Relaxed crystal structures

Ag2BaGeS4 (I-42m), relaxed in r2SCAN:
{"group": "I-42m", "cell": {"a": 6.829, "c": 8.135}, "sites": [["Ba", "2a", 0, 0, 0], ["Ge", "2b", 0, 0, 0.5], ["Ag", "4d", 0, 0.5, 0.25], ["S", "8i", 0.1889, 0.1889, 0.3447]]}

Ag2BiSbS4 (R-3m), relaxed in r2SCAN:
{"group": "R-3m", "cell": {"a": 3.986, "c": 37.949}, "sites": [["Bi", "3a", 0, 0, 0], ["Sb", "3b", 0, 0, 0.5], ["Ag", "6c", 0, 0, 0.2485], ["S", "6c", 0, 0, 0.1256], ["S", "6c", 0, 0, 0.3769]]}

Ag2YBiS4 (R-3m), relaxed in r2SCAN:
{"group": "R-3m", "cell": {"a": 4.014, "c": 37.537}, "sites": [["Bi", "3a", 0, 0, 0], ["Y", "3b", 0, 0, 0.5], ["Ag", "6c", 0, 0, 0.2477], ["S", "6c", 0, 0, 0.1271], ["S", "6c", 0, 0, 0.3769]]}

Ag2YBiS4 (Imma), relaxed in r2SCAN:
{"group": "Imma", "cell": {"a": 7.861, "b": 7.924, "c": 11.327}, "sites": [["Y", "4a", 0, 0, 0], ["Bi", "4d", 0.25, 0.25, 0.75], ["Ag", "4b", 0, 0, 0.5], ["Ag", "4c", 0.25, 0.25, 0.25], ["S", "8h", 0, 0.0053, 0.2444], ["S", "8i", 0.2434, 0.25, -0.0021]]}

Ag2ScInS4 (R-3m), relaxed in r2SCAN:
{"group": "R-3m", "cell": {"a": 3.779, "c": 38.158}, "sites": [["In", "3a", 0, 0, 0], ["Sc", "3b", 0, 0, 0.5], ["Ag", "6c", 0, 0, 0.2492], ["S", "6c", 0, 0, 0.1295], ["S", "6c", 0, 0, 0.3727]]}

AgScS2 (R-3m), relaxed in r2SCAN:
{"group": "R-3m", "cell": {"a": 3.769, "c": 18.952}, "sites": [["Ag", "3a", 0, 0, 0], ["Sc", "3b", 0, 0, 0.5], ["S", "6c", 0, 0, 0.2416]]}

RbAg2SbS4 (I-42m), relaxed in r2SCAN:
{"group": "I-42m", "cell": {"a": 6.899, "c": 8.776}, "sites": [["Rb", "2a", 0, 0, 0], ["Sb", "2b", 0, 0, 0.5], ["Ag", "4d", 0, 0.5, 0.25], ["S", "8i", 0.1959, 0.1959, 0.3434]]}

RbAg2AsS4 (I-42m), relaxed in r2SCAN:
{"group": "I-42m", "cell": {"a": 6.765, "c": 8.533}, "sites": [["Rb", "2a", 0, 0, 0], ["As", "2b", 0, 0, 0.5], ["Ag", "4d", 0, 0.5, 0.25], ["S", "8i", 0.1867, 0.1867, 0.3529]]}

Ag2RaGeS4 (I-42m), relaxed in r2SCAN:
{"group": "I-42m", "cell": {"a": 6.841, "c": 8.367}, "sites": [["Ra", "2a", 0, 0, 0], ["Ge", "2b", 0, 0, 0.5], ["Ag", "4d", 0, 0.5, 0.25], ["S", "8i", 0.1874, 0.1874, 0.3467]]}

Ag2RaSnS4 (I-42m), relaxed in r2SCAN:
{"group": "I-42m", "cell": {"a": 6.984, "c": 8.51}, "sites": [["Ra", "2a", 0, 0, 0], ["Sn", "2b", 0, 0, 0.5], ["Ag", "4d", 0, 0.5, 0.25], ["S", "8i", 0.1975, 0.1975, 0.3353]]}

Ag2RaGeS4 (I-42m), relaxed in PBEsol:
{"group": "I-42m", "cell": {"a": 6.733, "c": 8.295}, "sites": [["Ra", "2a", 0, 0, 0], ["Ge", "2b", 0, 0, 0.5], ["Ag", "4d", 0, 0.5, 0.25], ["S", "8i", 0.1901, 0.1901, 0.3439]]}

Ag2RaGeS4 (I222), relaxed in PBEsol:
{"group": "I222", "cell": {"a": 6.623, "b": 7.04, "c": 8.16}, "sites": [["Ra", "2a", 0, 0, 0], ["Ge", "2c", 0, 0, 0.5], ["Ag", "4j", 0, 0.5, 0.1889], ["S", "8k", 0.1918, 0.1849, 0.3416]]}
